Relaxed surfaces of Zn2NaAlTe4 (I-4)

Miller indices refer to the conventional cell with roughly a = 6.3 Å, c = 12.3 Å. A slab's termination, or an adsorbate's site, needn't be the most stable one. Unless it was free, the lattice is the bulk crystal's, which may come from another functional.

A (102) slab (5 Al, 5 Na, 20 Te and 10 Zn atoms), relaxed in r2SCAN with the first 8 atoms held:
40
Lattice="6.2874 0 0 0 17.8171 0 0 0 24.0413" pbc="T T F"
Te 1.669 4.501 11.864
Te 1.436 0.168 12.039
Zn 3.144 2.252 12.034
Zn 3.144 6.707 12.034
Al 3.144 11.161 12.034
Na 3.144 15.615 12.034
Te 1.475 13.218 12.057
Te 1.708 8.939 12.177
Te 2.141 8.951 6.925
Na 3.029 2.423 7.378
Te 1.18 4.811 7.493
Te 1.519 13.258 7.615
Te 1.537 17.566 7.582
Zn 2.79 6.768 8.124
Zn 2.885 11.052 8.093
Al 2.724 15.447 8.296
Na 0.311 8.869 9.341
Te 4.898 15.595 9.629
Zn 0.069 0.152 9.743
Te 4.779 2.263 9.827
Al 0.012 4.455 9.78
Zn 6.277 13.3 9.846
Te 4.712 6.601 9.917
Te 4.7 11.177 9.921
Te 4.724 2.206 14.143
Al 6.244 0.052 14.232
Te 4.695 6.826 14.192
Te 4.754 11.227 14.201
Zn 0.034 9.076 14.264
Zn 0.14 13.314 14.412
Te 4.894 15.638 14.398
Na 0.268 4.515 14.639
Zn 2.7 15.729 15.817
Zn 2.865 2.293 15.907
Al 2.796 6.688 15.919
Te 1.447 0.18 16.411
Te 1.23 8.572 16.596
Te 1.469 13.652 16.599
Na 3.001 11.079 16.66
Te 2.152 4.485 17.06

A (110) slab (6 Al, 6 Na, 24 Te and 12 Zn atoms), relaxed in r2SCAN:
48
Lattice="8.8917 0 0 0 12.6224 0 0 0 28.1575" pbc="T T F"
Te 6.276 2.212 7.087
Te 1.251 8.025 7.513
Zn 6.621 4.122 8.724
Zn 2.231 9.944 8.909
Zn 7.213 0.827 8.957
Na 3.771 1.584 8.99
Na 7.005 9.107 9.168
Al 1.809 6.359 9.349
Te 0.047 11.526 9.404
Te 4.422 11.043 9.531
Te 4.213 5.008 9.63
Te 8.876 4.518 9.979
Te 6.59 1.291 11.503
Te 2.089 7.635 11.667
Zn 4.312 12.322 11.828
Al 8.882 12.583 11.792
Te 2.203 1.446 11.888
Al 4.359 6.242 11.946
Te 6.578 7.723 11.957
Zn 8.679 6.072 12.14
Te 8.77 10.945 13.847
Na 6.667 2.92 13.95
Zn 2.252 3.009 14.047
Te 4.321 4.678 14.047
Zn 6.639 9.32 14.11
Te 4.571 10.99 14.11
Na 2.225 9.232 14.207
Te 0.122 4.634 14.31
Zn 0.212 12.383 16.017
Te 2.314 1.412 16.201
Al 4.533 12.553 16.211
Zn 4.58 6.01 16.329
Te 6.688 7.757 16.269
Al 0.009 6.272 16.365
Te 6.803 1.323 16.491
Te 2.301 7.602 16.654
Te 0.016 10.829 18.179
Te 4.679 11.319 18.528
Te 4.469 4.732 18.626
Al 7.082 0.048 18.809
Te 8.844 5.215 18.754
Na 1.886 2.796 18.989
Zn 6.661 3.633 19.249
Zn 1.678 7.138 19.2
Na 5.121 7.895 19.168
Zn 2.271 10.434 19.434
Te 7.641 1.713 20.645
Te 2.616 8.523 21.071

A (101) slab (6 Al, 6 Na, 24 Te and 12 Zn atoms), relaxed in r2SCAN with the first 26 atoms held:
48
Lattice="7.7199 0 0 -2.5992 11.4849 0 0 0 31.7035" pbc="T T F"
Zn 3.86 5.163 11.631
Zn -1.3 10.905 11.631
Te -0.06 1.641 12.166
Te 2.5 7.384 12.166
Zn 5.16 1.142 13.038
Zn 0 6.884 13.038
Te 4.05 3.506 13.701
Te -1.109 9.248 13.701
Na 1.3 2.863 14.445
Na 3.86 8.605 14.445
Te -0.092 5.31 15.223
Te 2.469 11.053 15.223
Al 5.16 4.584 15.852
Al 0 10.326 15.852
Te 1.3 0.993 16.689
Te 3.86 6.735 16.689
Zn 6.459 0.562 17.259
Zn 1.3 6.305 17.259
Te 5.1 2.783 17.794
Te -0.06 8.525 17.794
Zn 2.599 2.283 18.666
Zn 5.16 8.026 18.666
Te 1.49 4.648 19.329
Te 4.05 10.39 19.329
Na 6.459 4.004 20.073
Na 1.3 9.747 20.073
Te 1.842 9.586 7.845
Te 6.654 2.308 7.993
Na 3.6 1.462 8.364
Zn 3.865 11.291 8.433
Na 1.01 6.713 8.921
Te 2.45 4.048 9.623
Te 5.234 9.54 9.782
Al -0.026 3.37 10.188
Al 2.646 9.397 10.346
Te 6.435 5.656 10.955
Te 3.862 0.038 11.135
Te 2.569 0.758 20.802
Te 5.048 6.588 20.888
Al 0.061 0.256 21.419
Al 2.497 5.515 21.588
Zn 3.705 8.853 21.724
Zn -1.065 8.138 22.278
Zn 3.967 2.271 22.393
Te 6.511 2.202 22.506
Te 1.455 7.762 22.578
Te 5.304 9.987 23.426
Te 2.821 4.133 23.66

A (103) slab (3 Al, 3 Na, 12 Te and 6 Zn atoms), relaxed in r2SCAN with the first 10 atoms held:
24
Lattice="6.2874 0 0 -3.1437 11.3479 0 0 0 24.8617" pbc="T T F"
Te 4.618 5.523 10.458
Na 0 7.878 10.907
Te -1.708 10.2 11.377
Zn 3.144 0.897 11.781
Te 1.669 3.136 12.055
Zn 3.144 5.265 12.655
Te 1.708 7.426 13.233
Al 3.144 9.633 13.529
Te 4.618 0.297 13.955
Na 0 2.652 14.403
Na 4.172 3.572 7.531
Te 1.141 4.139 7.825
Te 1.66 8.438 8.31
Zn 2.489 6.13 8.951
Te 4.681 1.317 9.588
Zn 2.702 10.313 9.627
Al 0.001 3.401 10.07
Te 4.625 5.038 14.805
Zn 0.018 7.224 15.382
Zn 2.659 0.176 15.659
Te -1.732 9.265 15.731
Al 2.599 4.607 16.384
Te 1.791 2.224 16.909
Te 1.268 6.419 17.501
